Relaxed structures from a DFT study of these cases:
- an O vacancy with added 2 H near the interface of amorphous Al2O3 on amorphous InGaZnO4
- an O vacancy near the interface of amorphous Al2O3 on amorphous InGaZnO4

They can include metastable forms and reference structures, such as a clean host or a free molecule. Learned potentials proposed many of the starting structures, and made any amorphous part.

A periodic cell (Al52Ga20H2In20O157Zn20, charge +4), relaxed in r2SCAN:
271
Lattice="11 0 0 0 11 0 0 0 25.6374" pbc="T T T"
O 7.538 9.485 0.234
O 0.272 9.932 0.225
Ga 8.292 3.699 0.333
In 2.566 3.957 0.506
Zn 6.904 0.274 0.632
O 5.611 7.177 0.58
Zn 3.553 0.544 0.684
Ga 5.7 5.305 1.029
O 8.945 5.314 1.005
In 9.398 9.083 1.004
In 10.921 6.148 1.129
In 3.535 7.474 1.141
O 5.915 3.254 1.168
O 1.379 7.726 1.16
O 3.856 5.333 1.447
O 0.43 1.004 1.749
O 3.189 2.204 1.699
O 9.091 2.664 1.686
Zn 10.996 2.957 1.729
O 3.253 9.898 1.691
Zn 1.389 9.623 1.857
O 0.933 4.586 2.175
O 5.754 0.297 2.308
Ga 5.612 2.134 2.531
O 9.601 7.534 2.493
O 8.762 10.567 2.454
O 6.368 5.68 2.798
Zn 8.38 5.801 2.826
Ga 10.32 0.354 3.022
O 4.223 7.75 3.149
Ga 2.797 2.115 3.482
O 0.307 9.758 3.492
Zn 8.717 2.899 3.567
In 4.125 9.956 3.556
O 6.995 2.046 3.832
Zn 4.809 4.832 3.802
O 1.008 6.79 3.831
O 4.535 2.802 3.909
Ga 1.282 4.94 4.022
Ga 10.625 7.988 3.973
In 7.308 10.912 3.957
O 1.392 3.029 4.137
O 9.24 4.626 4.192
In 6 7.423 4.257
Zn 2.829 7.17 4.403
O 2.877 0.553 4.489
O 9.942 1.426 4.459
O 5.864 9.555 4.576
O 3.11 5.22 4.698
O 7.862 7.105 5.032
O 2.849 8.976 5.14
Zn 1.391 10.234 5.069
O 6.167 4.529 5.324
Ga 5.848 2.708 5.432
Zn 0.186 2.861 5.586
O 10.47 8.229 5.763
O 8.204 10.23 5.787
In 8.277 5.193 5.913
O 0.76 4.95 5.974
O 4.996 7.047 6.109
O 7.086 1.665 6.325
In 9.586 0.632 6.447
Zn 3.04 1.139 6.502
O 4.347 2.594 6.63
In 2.657 4.282 6.715
In 8.54 8.301 6.688
O 0.503 10.772 6.664
Zn 0.198 6.651 6.77
O 9.73 2.777 6.892
In 3.884 8.568 6.886
O 1.596 2.443 7.047
Zn 5.556 5.467 7.074
O 4.339 10.696 7.287
O 9.299 6.414 7.44
In 6.577 10.953 7.44
O 1.684 7.834 7.612
O 7.254 4.65 7.698
Ga 0.811 9.469 7.936
O 7.017 8.979 8.047
In 7.905 2.691 8.143
O 4.112 4.715 8.117
O 8.551 0.566 8.321
In 0.023 3.241 8.506
Ga 4.614 2.916 8.566
O 6.114 1.783 8.749
O 10.243 9.162 8.871
O 4.07 8.525 8.957
Zn 8.277 5.652 9.119
O 1.999 10.317 9.097
Ga 3.847 10.553 9.138
O 1.328 4.616 9.155
Zn 2.43 7.487 9.438
O 3.495 1.613 9.454
O 9.123 3.755 9.534
O 6.343 6.306 9.792
In 6.032 8.346 9.782
Zn 1.603 1.021 9.898
O 10.818 1.604 9.856
In 9.466 10.98 10.117
O 5.404 10.451 10.194
Ga 10.323 7.943 10.31
O 5.02 3.55 10.396
O 9.136 6.614 10.546
Zn 6.28 1.266 10.584
Ga 5.084 5.334 10.699
O 3.447 6.323 10.714
O 0.977 7.26 10.74
In 1.418 5.153 11.137
O 8.073 1.199 11.189
Ga 3.679 2.468 11.298
In 9.402 2.894 11.442
O 9.724 9.372 11.435
O 2.326 1.206 11.703
O 3.088 9.24 11.727
O 5.622 8.345 11.989
O 2.874 3.92 12.104
Ga 3.898 7.505 12.079
Zn 4.702 10.321 12.101
O 5.037 1.433 12.15
O 10.701 4.41 12.323
Zn 9.021 5.766 12.267
O 7.931 4.153 12.501
O 10.338 1.233 12.551
H 7.861 1.369 12.636
O 5.178 5.852 12.607
Ga 1.137 1.226 13.017
Ga 1.773 9.039 12.973
Ga 6.448 7.123 13.24
O 8.258 7.439 13.224
Ga 9.466 8.863 13.172
O 0.202 8.118 13.439
O 7.661 1.652 13.635
Zn 3.585 4.837 13.612
O 2.763 7.455 13.583
Ga 5.811 1.408 13.821
O 1.514 10.601 13.938
O 5.495 10.632 13.993
O 1.522 5.156 14.099
Al 7.527 3.737 14.163
Al 10.957 4.167 14.195
O 0.797 2.472 14.315
Al 0.701 6.722 14.4
In 9.659 1.219 14.544
O 9.45 10.105 14.522
O 10.12 5.899 14.62
O 9.243 3.393 14.823
O 5.76 2.913 14.866
O 7.162 5.472 14.887
O 5.647 7.739 14.856
Al 5.145 9.421 15.14
O 4.021 5.777 15.33
O 3.395 9.252 15.274
Al 3.276 7.441 15.408
O 2.986 3.447 15.733
Al 8.704 6.213 15.675
Al 2.018 10.35 15.684
O 1.643 6.889 15.883
Al 2.13 5.047 15.974
Al 5.726 6.037 16.015
Al 1.368 2.451 16.075
O 2.297 0.963 16.223
O 0.455 4.099 16.151
O 8.797 7.949 16.187
Al 9.741 9.485 16.188
Al 4.61 3.141 16.38
O 0.504 9.664 16.403
O 10.475 1.681 16.506
Al 9.751 3.396 16.691
O 5.673 9.582 16.823
O 8.307 10.334 16.895
O 5.686 4.445 16.988
O 8.764 4.948 16.966
Al 7.329 8.684 17.13
O 7.946 2.519 17.154
O 3.872 7.526 17.246
O 6.734 6.877 17.253
Al 7.29 4.096 17.629
H 6.059 0.012 17.696
O 4.426 1.98 17.731
O 2.441 5.144 17.75
O 2.826 10.101 17.673
Al 8.129 0.884 17.761
Al 4.25 9.119 17.87
O 1.538 2.532 18.018
Al 2.682 1.011 18.071
Al 1.022 9.541 18.15
Al 2.695 6.763 18.357
O 6.477 0.446 18.479
O 10.228 3.417 18.5
Al 1.15 4.249 18.635
O 1.398 7.898 18.598
Al 10.924 1.74 18.738
O 10.246 9.091 18.665
O 0.959 0.194 18.826
O 0.103 5.671 18.84
O 7.162 8.664 18.883
O 9.377 0.801 18.952
Al 7.262 6.819 19.058
O 7.509 4.701 19.259
Al 9.463 4.981 19.274
O 8.986 6.751 19.287
Al 10.714 7.382 19.274
Al 5.121 1.567 19.407
O 4.669 9.237 19.622
O 3.451 0.881 19.746
Al 9.471 10.231 19.784
O 3.486 6.676 19.937
Al 6.44 9.864 20.008
O 6.004 6.403 20.25
O 1.892 4.215 20.322
O 6.044 2.788 20.377
O 0.508 1.892 20.472
Al 6.183 4.629 20.743
O 8.006 10.333 20.698
Al 0.99 0.166 20.751
O 5.613 0.358 20.788
Al 4.867 7.688 20.809
O 2.125 9.765 20.803
Al 3.801 10.477 20.9
O 9.814 4.663 20.974
O 0.133 7.425 21.003
Al 2.963 5.438 21.064
O 10.503 10.302 21.147
Al 1.325 2.998 21.503
O 6.254 8.758 21.52
O 4.419 4.552 21.583
Al 6.631 1.653 21.815
Al 1.685 8.158 21.77
Al 0.089 5.761 21.859
O 3.62 8.247 22.006
O 1.865 6.262 22.166
O 8.28 2.342 22.257
O 7.21 4.87 22.253
Al 7.616 9.633 22.278
Al 8.879 4.189 22.412
O 1.042 0.46 22.549
O 2.736 2.456 22.48
O 0.493 3.984 22.665
O 3.902 10.958 22.703
Al 4.166 3.395 22.913
Al 10.655 10.239 22.934
O 6.954 0.123 23.049
O 5.631 2.428 23.099
O 9.787 5.921 23.105
O 9.096 9.086 23.074
Al 2.51 0.866 23.307
O 0.816 8.846 23.28
O 5.046 6.455 23.468
Al 4.139 7.902 23.648
Al 6.588 5.764 23.667
Al 9.281 7.439 23.785
Al 5.327 10.844 23.76
Al 8.743 1.745 23.878
O 10.037 0.563 24.202
O 9.344 3.531 24.211
O 7.571 7.173 24.199
O 5.345 9.137 24.246
Al 0.123 3.956 24.356
O 4.067 3.517 24.684
O 2.85 8.03 24.812
O 2.172 0.561 24.969
Al 5.736 2.7 24.995
O 6.669 4.594 25.039
Al 1.068 8.39 25.021
O 5.183 0.857 25.22
O 7.525 1.964 25.184
O 1.026 5.195 25.197
O 10.286 7.661 25.23
Al 6.533 8.228 25.198
O 0.63 2.627 25.405
Al 0.47 0.785 25.52

A periodic cell (Al52Ga20H2In20O157Zn20, charge +2), relaxed in r2SCAN:
271
Lattice="11 0 0 0 11 0 0 0 25.6374" pbc="T T T"
O 7.596 9.549 0.247
Ga 8.271 3.796 0.318
O 0.299 9.964 0.257
Zn 6.949 0.356 0.471
In 2.571 3.973 0.525
Zn 3.611 0.57 0.599
O 5.669 7.288 0.728
Ga 5.688 5.364 1.093
O 8.964 5.368 1.056
In 9.42 9.099 1.13
O 5.915 3.299 1.189
In 10.961 6.163 1.183
In 3.525 7.527 1.162
O 1.38 7.76 1.165
O 3.839 5.416 1.391
O 3.39 9.791 1.454
O 3.117 2.203 1.591
O 9.008 2.659 1.6
Zn 10.916 2.885 1.679
O 0.433 0.978 1.772
Zn 1.522 9.681 1.86
O 5.727 0.376 2.013
O 0.89 4.453 2.198
Ga 5.808 2.111 2.541
O 9.733 7.505 2.582
O 8.882 10.42 2.712
O 6.348 5.642 2.892
Zn 8.444 5.833 2.898
Ga 10.459 0.243 3.139
In 4.594 9.999 3.164
O 4.189 7.86 3.307
Ga 2.883 1.919 3.373
Zn 8.746 2.793 3.503
O 0.546 9.693 3.585
O 1.18 6.68 3.77
O 7.054 1.883 3.932
O 4.59 2.628 3.857
O 3.096 0.202 4.019
Zn 4.915 4.683 3.956
Ga 1.321 4.794 3.98
Ga 10.86 7.925 4.02
O 9.125 4.519 4.184
In 6.082 7.419 4.226
O 1.659 2.837 4.313
O 9.919 1.421 4.404
O 6.157 9.544 4.464
O 3.151 5.104 4.65
Zn 2.904 7.094 4.644
In 7.74 10.96 4.579
O 7.942 7.001 5.01
Zn 1.877 10.149 5.027
Ga 5.711 2.298 5.484
O 6.066 4.14 5.467
Zn 0.045 2.554 5.566
O 0.63 4.579 5.762
In 8.054 5.031 5.842
O 10.732 7.928 5.848
O 2.673 8.573 5.902
O 5.161 6.723 6.041
O 8.876 10.041 6.01
In 2.675 3.796 6.305
O 6.811 1.077 6.416
O 4.126 2.081 6.54
Zn 0.053 6.092 6.749
In 8.683 8.112 6.766
O 1.024 10.511 6.765
In 4.474 8.348 7.034
O 9.717 2.19 7.082
O 1.403 2.316 7.102
Zn 2.651 0.688 7.291
Zn 5.509 5.212 7.323
Ga 1.064 8.646 7.315
In 10.015 0.012 7.432
O 9.193 6.116 7.391
O 7.293 4.293 7.669
O 1.483 6.891 7.746
O 4.251 10.311 7.763
O 3.904 4.332 7.948
O 6.813 8.611 7.884
In 7.866 2.345 8.053
In 6.32 10.742 8.155
Ga 4.385 2.57 8.422
O 10.229 8.82 8.358
In 0.058 2.845 8.639
O 8.281 0.283 8.759
O 6.004 1.803 8.939
Zn 8.282 5.352 9.031
O 3.091 1.371 9.114
O 4.226 7.819 9.073
O 1.966 9.273 9.098
O 10.81 0.814 9.309
O 6.03 5.704 9.486
Zn 2.193 7.118 9.497
O 9.194 3.561 9.554
Ga 3.796 9.576 9.611
In 6.317 7.784 9.825
Zn 1.338 10.835 9.894
O 1.313 3.703 10.007
Ga 10.114 7.932 10.007
O 5.623 10.008 10.172
O 8.498 6.928 10.288
O 4.38 3.204 10.381
Ga 4.714 4.99 10.519
Ga 2.596 2.449 10.615
O 0.492 6.894 10.619
In 9.232 0.337 10.656
Zn 5.912 1.966 10.916
O 3.111 6.043 10.898
O 9.843 9.441 11.236
O 1.833 0.9 11.336
O 7.735 1.591 11.402
O 3.339 9.598 11.521
In 9.107 3.227 11.616
In 1.246 5.093 11.621
O 5.705 7.561 11.886
Zn 5.004 10.574 11.999
Zn 8.62 6.105 12.176
O 10.239 1.494 12.346
O 2.358 3.165 12.396
O 4.862 5.025 12.439
Ga 4.118 6.705 12.399
O 7.664 4.443 12.534
O 10.33 4.708 12.475
O 5.014 1.505 12.62
Ga 1.199 1.569 12.892
H 7.59 1.65 12.918
Ga 2.204 9.315 12.929
Ga 9.793 9.074 13.05
O 8.402 7.82 13.147
Zn 4.114 3.402 13.181
O 0.514 8.39 13.34
Ga 6.609 8.146 13.365
O 3.072 7.677 13.496
O 6.109 9.926 13.506
O 1.666 10.883 13.831
O 7.583 1.896 13.918
O 1.378 5.401 13.877
Al 7.367 4.03 14.233
O 0.553 2.598 14.304
Al 10.774 4.494 14.296
Ga 5.731 1.344 14.426
Al 0.718 6.989 14.389
O 9.581 10.352 14.368
In 9.648 1.492 14.502
O 5.628 3.35 14.742
O 10.14 6.264 14.783
O 9.149 3.697 14.876
O 5.539 7.881 14.934
O 7.233 5.723 15
O 3.468 9.519 15.149
Al 5.229 9.885 15.07
Al 3.543 7.63 15.322
O 4.105 5.838 15.439
O 2.905 3.591 15.604
Al 2.045 10.555 15.587
O 1.833 7.091 15.732
Al 2.249 5.269 15.8
Al 8.704 6.463 15.822
Al 1.304 2.651 16.034
Al 5.804 6.325 16.037
O 0.448 4.327 16.094
O 8.784 8.24 16.149
Al 9.731 9.757 16.058
O 2.238 1.152 16.222
Al 4.573 3.771 16.192
O 0.503 9.853 16.307
O 10.472 1.908 16.531
Al 9.706 3.588 16.72
O 5.714 9.738 16.772
O 8.328 10.608 16.791
H 5.075 1.61 16.992
O 5.744 4.774 17.073
O 8.803 5.172 17.099
Al 7.349 8.986 17.122
O 7.935 2.736 17.186
O 3.935 7.745 17.216
O 6.839 7.144 17.286
O 4.712 2.359 17.502
O 2.459 5.314 17.647
O 2.806 10.249 17.592
Al 7.297 4.302 17.701
Al 8.006 1.064 17.787
Al 4.302 9.356 17.801
Al 2.493 1.087 18.046
O 1.539 2.707 17.989
Al 0.996 9.677 18.051
Al 2.736 6.942 18.258
O 10.25 3.599 18.506
O 1.409 8.05 18.508
O 6.497 0.647 18.599
Al 1.162 4.436 18.564
O 10.268 9.255 18.646
Al 10.88 1.906 18.689
O 0.943 0.333 18.781
O 0.116 5.853 18.803
O 9.362 0.948 18.904
O 7.279 8.951 18.891
Al 7.313 7.111 19.078
O 7.548 4.874 19.331
Al 9.474 5.172 19.258
O 9.02 6.952 19.343
Al 10.753 7.558 19.257
Al 5.267 1.741 19.35
O 3.561 1.091 19.51
O 4.684 9.457 19.572
Al 9.432 10.379 19.746
O 3.489 6.849 19.867
Al 6.461 10.203 19.912
O 6.031 6.625 20.231
O 1.904 4.375 20.27
O 0.53 2.018 20.43
O 6.059 2.995 20.37
Al 0.95 0.289 20.745
Al 6.218 4.832 20.737
Al 4.869 7.919 20.733
O 8.01 10.587 20.728
O 5.56 0.584 20.842
O 2.182 9.973 20.777
Al 3.835 10.739 20.805
O 9.854 4.819 20.957
Al 2.976 5.612 21.008
O 0.204 7.579 20.975
O 10.491 10.393 21.111
Al 1.337 3.152 21.45
O 6.229 8.981 21.466
O 4.425 4.74 21.567
Al 6.635 1.834 21.809
Al 0.108 5.91 21.848
Al 1.724 8.294 21.776
O 3.627 8.297 22.003
O 8.301 2.482 22.234
O 1.877 6.368 22.158
Al 7.606 9.784 22.24
O 7.233 5.03 22.264
O 2.752 2.567 22.416
Al 8.909 4.338 22.397
O 1.002 0.585 22.533
O 3.873 0.059 22.653
O 0.5 4.082 22.661
Al 4.161 3.552 22.883
Al 10.631 10.328 22.912
O 9.072 9.175 23.036
O 6.946 0.25 23.052
O 5.656 2.639 23.068
O 9.798 6.066 23.082
Al 2.491 0.974 23.274
O 0.812 8.956 23.276
O 5.042 6.512 23.613
Al 6.599 5.851 23.714
Al 4.127 7.956 23.655
Al 5.307 10.896 23.686
Al 8.753 1.849 23.848
Al 9.267 7.555 23.808
O 10.009 0.618 24.189
O 9.345 3.647 24.198
O 7.571 7.256 24.244
O 5.34 9.205 24.254
Al 0.134 3.987 24.355
O 4.046 3.602 24.662
O 2.816 8.045 24.785
O 2.165 0.607 24.925
Al 5.713 2.781 24.968
Al 1.055 8.448 25.03
O 5.164 0.963 25.086
O 7.507 2.062 25.119
O 6.673 4.685 25.085
O 1.022 5.202 25.241
Al 6.53 8.31 25.244
O 10.277 7.727 25.256
O 0.577 2.625 25.384
Al 0.474 0.79 25.521

A periodic cell (Al52Ga20H2In20O157Zn20, charge +2), relaxed in r2SCAN:
271
Lattice="11 0 0 0 11 0 0 0 25.6374" pbc="T T T"
O 7.612 9.552 0.249
Ga 8.294 3.795 0.303
O 0.304 9.976 0.251
Zn 6.967 0.356 0.483
In 2.583 3.978 0.514
Zn 3.616 0.582 0.586
O 5.693 7.295 0.747
Ga 5.697 5.364 1.086
O 8.986 5.365 1.057
In 9.437 9.112 1.117
O 5.92 3.301 1.189
In 10.975 6.175 1.171
In 3.538 7.535 1.151
O 1.391 7.774 1.165
O 3.847 5.424 1.384
O 3.401 9.807 1.447
O 3.125 2.212 1.59
O 9.013 2.665 1.607
Zn 10.919 2.893 1.669
O 0.439 0.986 1.767
Zn 1.531 9.703 1.844
O 5.771 0.375 2.046
O 0.899 4.454 2.196
Ga 5.823 2.122 2.545
O 9.733 7.519 2.565
O 8.885 10.438 2.708
O 6.35 5.632 2.896
Zn 8.454 5.836 2.89
Ga 10.459 0.267 3.137
In 4.593 10.007 3.158
O 4.184 7.867 3.297
Ga 2.886 1.934 3.37
Zn 8.761 2.81 3.508
O 0.549 9.712 3.568
O 1.169 6.689 3.765
O 7.064 1.912 3.94
O 4.596 2.636 3.86
O 3.109 0.221 4.012
Zn 4.915 4.689 3.96
Ga 1.323 4.802 3.969
Ga 10.861 7.949 3.991
O 9.109 4.536 4.203
In 6.073 7.415 4.2
O 1.679 2.84 4.346
O 9.943 1.448 4.41
O 6.129 9.544 4.495
In 7.714 10.97 4.539
O 3.148 5.123 4.639
Zn 2.89 7.111 4.626
O 7.936 7.017 4.983
Zn 1.87 10.189 5.004
Ga 5.687 2.306 5.492
O 6.038 4.146 5.502
Zn 0.034 2.593 5.596
O 0.622 4.59 5.742
In 8.009 5.054 5.84
O 10.719 7.963 5.819
O 2.669 8.606 5.869
O 5.169 6.719 6.036
O 8.85 10.075 5.983
In 2.668 3.818 6.291
O 6.802 1.095 6.403
O 4.095 2.093 6.552
Zn 0.023 6.109 6.698
In 8.665 8.139 6.721
O 1.01 10.553 6.738
In 4.503 8.395 6.956
O 9.725 2.225 7.107
O 1.403 2.374 7.175
Zn 2.634 0.715 7.299
Ga 1.055 8.667 7.25
In 9.989 0.044 7.403
Zn 5.473 5.23 7.376
O 9.182 6.145 7.367
O 7.281 4.333 7.7
O 1.469 6.903 7.668
O 4.248 10.345 7.722
O 6.798 8.617 7.837
In 7.856 2.371 8.037
O 3.856 4.343 7.962
In 6.324 10.757 8.113
O 10.183 8.87 8.314
Ga 4.34 2.59 8.441
In 0.082 2.834 8.724
O 8.259 0.315 8.751
O 5.979 1.822 8.898
Zn 8.327 5.36 9.016
O 4.211 7.839 8.991
O 1.958 9.284 9.021
O 3.09 1.352 9.169
O 10.774 0.804 9.295
Zn 2.242 7.149 9.379
Ga 3.781 9.603 9.535
O 9.219 3.577 9.573
O 5.95 5.681 9.553
In 6.285 7.758 9.773
Ga 10.014 7.991 9.949
Zn 1.282 10.794 9.853
O 5.625 9.965 10.102
O 1.302 3.604 10.256
O 8.445 6.929 10.258
O 4.377 3.193 10.415
O 0.447 6.986 10.454
Ga 4.667 4.972 10.63
In 9.207 0.339 10.66
Ga 2.638 2.356 10.74
O 3.054 6.085 10.848
Zn 5.902 1.948 10.858
O 9.744 9.426 11.233
O 1.694 0.825 11.329
O 7.684 1.569 11.398
In 1.067 5.292 11.469
O 3.316 9.52 11.464
In 9.054 3.193 11.634
O 5.66 7.631 11.863
Zn 5.098 10.268 11.966
Zn 8.564 6.048 12.163
Ga 4.029 6.844 12.32
O 10.179 1.468 12.358
O 10.224 4.749 12.409
O 5.04 1.231 12.517
O 7.569 4.391 12.533
O 4.699 5.136 12.542
H 4.129 1.661 12.586
O 2.825 2.617 12.648
H 7.554 1.619 12.925
Ga 2.143 9.321 12.875
Ga 1.283 1.468 12.974
Ga 9.747 9.039 13.054
O 8.393 7.742 13.151
O 0.477 8.352 13.254
Ga 6.608 8.053 13.395
O 2.997 7.724 13.495
O 6.193 9.859 13.515
O 1.371 5.38 13.616
Zn 3.722 3.972 13.718
O 7.551 1.869 13.921
O 1.675 10.824 13.867
O 0.572 2.64 14.229
Al 7.337 3.965 14.248
Al 10.788 4.481 14.227
Al 0.763 6.944 14.293
O 9.598 10.31 14.387
Ga 5.723 1.311 14.498
In 9.648 1.462 14.481
O 10.173 6.235 14.727
O 5.615 3.252 14.835
O 9.162 3.677 14.839
O 5.542 7.844 14.933
O 7.217 5.668 14.996
Al 5.272 9.86 15.063
O 3.512 9.52 15.16
Al 3.525 7.656 15.326
O 4.055 5.905 15.418
O 2.985 3.637 15.611
Al 2.109 10.561 15.645
O 1.804 7.038 15.686
Al 8.724 6.43 15.77
Al 1.277 2.66 16.009
O 0.531 4.369 16.013
Al 2.313 5.298 15.979
Al 5.767 6.244 16.033
O 8.795 8.199 16.146
Al 9.764 9.723 16.095
O 2.255 1.204 16.159
O 0.544 9.86 16.319
Al 4.617 3.417 16.413
O 10.503 1.936 16.461
Al 9.699 3.576 16.699
O 5.753 9.709 16.757
O 8.349 10.582 16.802
O 5.708 4.666 17.076
O 8.815 5.159 17.061
Al 7.358 8.94 17.118
O 7.946 2.727 17.166
O 3.901 7.777 17.228
O 6.81 7.077 17.281
O 2.868 10.326 17.558
O 4.4 2.242 17.711
Al 7.307 4.301 17.688
O 2.489 5.348 17.749
Al 7.995 1.049 17.788
Al 4.334 9.385 17.794
Al 2.72 1.246 18.002
O 1.549 2.752 17.961
Al 1.042 9.736 18.066
Al 2.759 6.991 18.329
O 10.271 3.608 18.475
O 1.428 8.093 18.52
O 6.502 0.641 18.616
Al 1.177 4.444 18.621
O 10.284 9.278 18.62
Al 10.936 1.914 18.691
O 0.998 0.374 18.775
O 0.133 5.867 18.804
O 9.392 0.974 18.867
O 7.253 8.912 18.88
Al 7.311 7.08 19.069
Al 9.49 5.181 19.247
Al 10.761 7.581 19.248
Al 5.203 1.724 19.33
O 7.562 4.877 19.314
O 9.03 6.956 19.313
O 4.697 9.452 19.575
O 3.493 1.063 19.672
Al 9.479 10.419 19.727
O 3.508 6.866 19.916
Al 6.48 10.205 19.898
O 6.041 6.608 20.241
O 1.916 4.388 20.31
O 0.541 2.046 20.43
O 6.046 2.989 20.359
Al 1.019 0.309 20.704
Al 6.221 4.818 20.735
Al 4.904 7.924 20.746
O 8.045 10.566 20.696
O 2.188 9.926 20.794
Al 3.847 10.704 20.844
O 5.589 0.564 20.858
O 9.863 4.825 20.947
Al 2.994 5.621 21.047
O 0.213 7.581 20.969
O 10.537 10.427 21.087
Al 1.354 3.145 21.475
O 6.26 8.976 21.474
O 4.442 4.748 21.595
Al 6.634 1.844 21.774
Al 0.119 5.917 21.843
Al 1.742 8.306 21.769
O 3.663 8.31 22.017
O 8.306 2.486 22.214
O 1.884 6.387 22.178
Al 7.644 9.788 22.221
O 7.243 5.026 22.262
Al 8.921 4.332 22.386
O 1.045 0.603 22.507
O 2.766 2.584 22.452
O 3.898 0.054 22.682
O 0.5 4.089 22.662
Al 4.186 3.549 22.895
Al 10.669 10.347 22.88
O 9.108 9.18 23.016
O 7.002 0.252 23.062
O 5.673 2.623 23.072
O 9.81 6.067 23.078
Al 2.518 0.98 23.277
O 0.834 8.973 23.273
O 5.065 6.525 23.649
Al 6.621 5.855 23.713
Al 4.151 7.972 23.665
Al 5.351 10.903 23.688
Al 8.737 1.825 23.821
Al 9.289 7.564 23.794
O 10.031 0.628 24.165
O 9.346 3.642 24.19
O 7.596 7.26 24.244
O 5.364 9.214 24.267
Al 0.132 3.994 24.351
O 4.075 3.604 24.673
O 2.832 8.057 24.789
O 2.168 0.617 24.926
Al 5.734 2.777 24.973
Al 1.068 8.461 25.02
O 5.19 0.958 25.101
O 7.524 2.061 25.123
O 6.694 4.689 25.089
O 1.032 5.204 25.239
O 10.297 7.733 25.246
Al 6.55 8.307 25.245
O 0.583 2.635 25.384
Al 0.475 0.801 25.507
